Relaxed crystal structures

Y5GeSe5 (C2/m), relaxed in r2SCAN+rVV10:
{"group": "C2/m", "cell": {"a": 12.917, "b": 5.745, "c": 8.133, "beta": 108.43}, "sites": [["Y", "2a", 0, 0, 0], ["Y", "4i", 0.3376, 0, 0.6692], ["Y", "4i", 0.3407, 0, 0.1708], ["Ge", "2b", 0, 0.5, 0], ["Se", "2d", 0, 0.5, 0.5], ["Se", "4i", 0.1701, 0, 0.3344], ["Se", "4i", 0.1696, 0, 0.8358]]}

YRhGe (Pnma), relaxed in r2SCAN+rVV10:
{"group": "Pnma", "cell": {"a": 6.904, "b": 4.281, "c": 7.516}, "sites": [["Y", "4c", 0.0026, 0.25, 0.6952], ["Rh", "4c", 0.1547, 0.25, 0.0679], ["Ge", "4c", 0.2901, 0.25, 0.3956]]}

YCuGe (P63/mmc), relaxed in r2SCAN+rVV10:
{"group": "P6_3/mmc", "cell": {"a": 4.17, "c": 7.531}, "sites": [["Y", "2a", 0, 0, 0], ["Cu", "2c", "1/3", "2/3", 0.25], ["Ge", "2d", "1/3", "2/3", 0.75]]}

LuCuGe (P63mc), no spin, relaxed in r2SCAN+rVV10:
{"group": "P6_3mc", "cell": {"a": 4.186, "c": 6.885}, "sites": [["Lu", "2a", 0, 0, 0.25], ["Cu", "2b", "1/3", "2/3", 0.0476], ["Ge", "2b", "1/3", "2/3", 0.471]]}

LuY3Cu4Ge4 (P63mc), relaxed in r2SCAN+rVV10:
{"group": "P6_3mc", "cell": {"a": 8.397, "c": 7.228}, "sites": [["Lu", "2a", 0, 0, 0.25], ["Y", "6c", 0.5025, 0.4975, 0.2507], ["Cu", "6c", 0.1655, 0.8345, 0.0335], ["Cu", "2b", "1/3", "2/3", 0.5158], ["Ge", "6c", 0.165, 0.835, 0.4763], ["Ge", "2b", "1/3", "2/3", 0.9864]]}

ErY3Cu4Ge4 (P63mc), relaxed in r2SCAN+rVV10:
{"group": "P6_3mc", "cell": {"a": 8.385, "c": 7.322}, "sites": [["Er", "2a", 0, 0, 0.25], ["Y", "6c", 0.501, 0.499, 0.2505], ["Cu", "6c", 0.1658, 0.8342, 0.0244], ["Cu", "2b", "1/3", "2/3", 0.5177], ["Ge", "6c", 0.1659, 0.8341, 0.4814], ["Ge", "2b", "1/3", "2/3", 0.9855]]}

ErY3Cu4Ge4 (P63mc), relaxed in r2SCAN:
{"group": "P6_3mc", "cell": {"a": 8.356, "c": 7.519}, "sites": [["Er", "2a", 0, 0, 0.25], ["Y", "6c", 0.5002, 0.4998, 0.2501], ["Cu", "6c", 0.166, 0.834, 0.0071], ["Cu", "2b", "1/3", "2/3", 0.5057], ["Ge", "6c", 0.166, 0.834, 0.4941], ["Ge", "2b", "1/3", "2/3", 0.9951]]}

LuY3Cu4Ge2Si2 (Cmcm), relaxed in r2SCAN+rVV10:
{"group": "Cmcm", "cell": {"a": 8.243, "b": 14.284, "c": 7.489}, "sites": [["Lu", "4a", 0, 0, 0], ["Y", "4b", 0, 0.5, 0], ["Y", "8d", 0.25, 0.25, 0], ["Cu", "4c", 0, 0.1626, 0.25], ["Cu", "4c", 0, 0.6635, 0.25], ["Cu", "8g", 0.2485, 0.9202, 0.25], ["Ge", "4c", 0, 0.3328, 0.25], ["Ge", "4c", 0, 0.8339, 0.25], ["Si", "8g", 0.2481, 0.0832, 0.25]]}

Y3ScCu4Ge2Si2 (Cmc21), relaxed in r2SCAN+rVV10:
{"group": "Cmc2_1", "cell": {"a": 8.338, "b": 14.436, "c": 7.054}, "sites": [["Sc", "4a", 0, -0.0006, 0.25], ["Y", "4a", 0, 0.4901, 0.251], ["Y", "8b", 0.2373, 0.2552, 0.2497], ["Cu", "4a", 0, 0.8393, 0.0411], ["Cu", "4a", 0, 0.3363, -0.0159], ["Cu", "8b", 0.2459, 0.0791, 0.0554], ["Ge", "4a", 0, 0.1624, 0.9688], ["Ge", "4a", 0, 0.6672, 1.0039], ["Si", "8b", 0.2434, 0.919, 0.9667]]}

HoY3Cu4Ge4 (P63mc), relaxed in r2SCAN+rVV10:
{"group": "P6_3mc", "cell": {"a": 8.37, "c": 7.387}, "sites": [["Ho", "2a", 0, 0, 0.25], ["Y", "6c", 0.5007, 0.4993, 0.2502], ["Cu", "6c", 0.1661, 0.8339, 0.0189], ["Cu", "2b", "1/3", "2/3", 0.5146], ["Ge", "6c", 0.1662, 0.8338, 0.4845], ["Ge", "2b", "1/3", "2/3", 0.9874]]}

LuY7Cu8Ge8 (P3m1), no spin, relaxed in r2SCAN+rVV10:
{"group": "P3m1", "cell": {"a": 8.368, "c": 7.38}, "sites": [["Lu", "1a", 0, 0, 0.2495], ["Y", "1a", 0, 0, 0.7502], ["Y", "3d", 0.501, 0.499, 0.25], ["Y", "3d", 0.4996, 0.5004, 0.7501], ["Cu", "3d", 0.166, 0.834, 0.0238], ["Cu", "3d", 0.8338, 0.1662, 0.5148], ["Cu", "1b", "1/3", "2/3", 0.5144], ["Cu", "1c", "2/3", "1/3", 0.0143], ["Ge", "3d", 0.1658, 0.8342, 0.4815], ["Ge", "3d", 0.8339, 0.1661, 0.9864], ["Ge", "1b", "1/3", "2/3", 0.9861], ["Ge", "1c", "2/3", "1/3", 0.488]]}

LuY5Cu6Ge6 (P31m), relaxed in r2SCAN+rVV10:
{"group": "P31m", "cell": {"a": 7.267, "c": 7.292}, "sites": [["Lu", "1a", 0, 0, 0.2491], ["Y", "1a", 0, 0, 0.75], ["Y", "2b", "1/3", "2/3", 0.2499], ["Y", "2b", "1/3", "2/3", 0.7501], ["Cu", "3c", 0.3313, 0, 0.0293], ["Cu", "3c", 0.6666, 0, 0.5197], ["Ge", "3c", 0.6668, 0, 0.9827], ["Ge", "3c", 0.3313, 0, 0.4782]]}

LuY5Cu6Ge6 (P3m1), no spin, relaxed in r2SCAN+rVV10:
{"group": "P3m1", "cell": {"a": 4.183, "c": 22.085}, "sites": [["Lu", "1a", 0, 0, -0.0009], ["Y", "1a", 0, 0, 0.1624], ["Y", "1a", 0, 0, 0.3309], ["Y", "1a", 0, 0, 0.4996], ["Y", "1a", 0, 0, 0.6683], ["Y", "1a", 0, 0, 0.8365], ["Cu", "1b", "1/3", "2/3", 0.0822], ["Ge", "1c", "2/3", "1/3", 0.0727], ["Cu", "1c", "2/3", "1/3", 0.2505], ["Ge", "1b", "1/3", "2/3", 0.2419], ["Cu", "1b", "1/3", "2/3", 0.42], ["Ge", "1c", "2/3", "1/3", 0.4105], ["Cu", "1c", "2/3", "1/3", 0.5893], ["Ge", "1b", "1/3", "2/3", 0.579], ["Cu", "1b", "1/3", "2/3", 0.7595], ["Ge", "1c", "2/3", "1/3", 0.7471], ["Cu", "1c", "2/3", "1/3", 0.9318], ["Ge", "1b", "1/3", "2/3", 0.9141]]}

LuY5Cu6Ge6 (R3), no spin, relaxed in r2SCAN+rVV10:
{"group": "R3", "cell": {"a": 7.265, "c": 21.895}, "sites": [["Lu", "3a", 0, 0, -0.0003], ["Y", "3a", 0, 0, 0.1664], ["Y", "3a", 0, 0, 0.3332], ["Y", "3a", 0, 0, 0.5], ["Y", "3a", 0, 0, 0.6667], ["Y", "3a", 0, 0, 0.8336], ["Cu", "9b", 0.3313, 0, 0.9263], ["Ge", "9b", 0.6667, 0, 0.9108], ["Cu", "9b", 0.6666, 0.0001, 0.0898], ["Ge", "9b", 0.3313, -0.0001, 0.076]]}

ErY3Cu4Ge4 (P3m1), no spin, relaxed in r2SCAN+rVV10:
{"group": "P3m1", "cell": {"a": 4.191, "c": 14.661}, "sites": [["Er", "1a", 0, 0, 0], ["Y", "1a", 0, 0, 0.2481], ["Y", "1a", 0, 0, 0.5005], ["Y", "1a", 0, 0, 0.7526], ["Cu", "1b", "1/3", "2/3", 0.1305], ["Ge", "1c", "2/3", "1/3", 0.1129], ["Cu", "1c", "2/3", "1/3", 0.383], ["Ge", "1b", "1/3", "2/3", 0.3657], ["Cu", "1b", "1/3", "2/3", 0.6375], ["Ge", "1c", "2/3", "1/3", 0.6179], ["Cu", "1c", "2/3", "1/3", 0.8935], ["Ge", "1b", "1/3", "2/3", 0.8691]]}

ErY3Cu4Ge4 (P3m1), relaxed in r2SCAN+rVV10:
{"group": "P3m1", "cell": {"a": 4.192, "c": 14.652}, "sites": [["Er", "1a", 0, 0, 0], ["Y", "1a", 0, 0, 0.2482], ["Y", "1a", 0, 0, 0.5005], ["Y", "1a", 0, 0, 0.7526], ["Cu", "1b", "1/3", "2/3", 0.1308], ["Ge", "1c", "2/3", "1/3", 0.1128], ["Cu", "1c", "2/3", "1/3", 0.3832], ["Ge", "1b", "1/3", "2/3", 0.3656], ["Cu", "1b", "1/3", "2/3", 0.6376], ["Ge", "1c", "2/3", "1/3", 0.6177], ["Cu", "1c", "2/3", "1/3", 0.8937], ["Ge", "1b", "1/3", "2/3", 0.8689]]}

ErY3Cu4Ge4 (Pm), relaxed in r2SCAN+rVV10:
{"group": "Pm", "cell": {"a": 7.356, "b": 4.186, "c": 7.252, "beta": 90}, "sites": [["Er", "1a", 0.005, 0, 0.72], ["Y", "1b", 0.5055, 0.5, 0.2207], ["Y", "1b", 1.0053, 0.5, 0.2226], ["Y", "1a", 0.5055, 0, 0.7218], ["Cu", "1a", 0.2712, 0, 0.0541], ["Cu", "1b", 0.2711, 0.5, 0.5555], ["Cu", "1b", 0.7827, 0.5, 0.8868], ["Cu", "1a", 0.7762, 0, 0.3887], ["Ge", "1a", 0.239, 0, 0.3887], ["Ge", "1b", 0.2349, 0.5, 0.887], ["Ge", "1b", 0.741, 0.5, 0.5554], ["Ge", "1a", 0.7408, 0, 0.054]]}

ErY3Cu4Ge4 (P-3m1), relaxed in r2SCAN+rVV10:
{"group": "P-3m1", "cell": {"a": 4.127, "c": 15.334}, "sites": [["Er", "1a", 0, 0, 0], ["Y", "1b", 0, 0, 0.5], ["Y", "2c", 0, 0, 0.248], ["Cu", "2d", "1/3", "2/3", 0.1247], ["Cu", "2d", "1/3", "2/3", 0.3695], ["Ge", "2d", "1/3", "2/3", 0.8813], ["Ge", "2d", "1/3", "2/3", 0.6228]]}
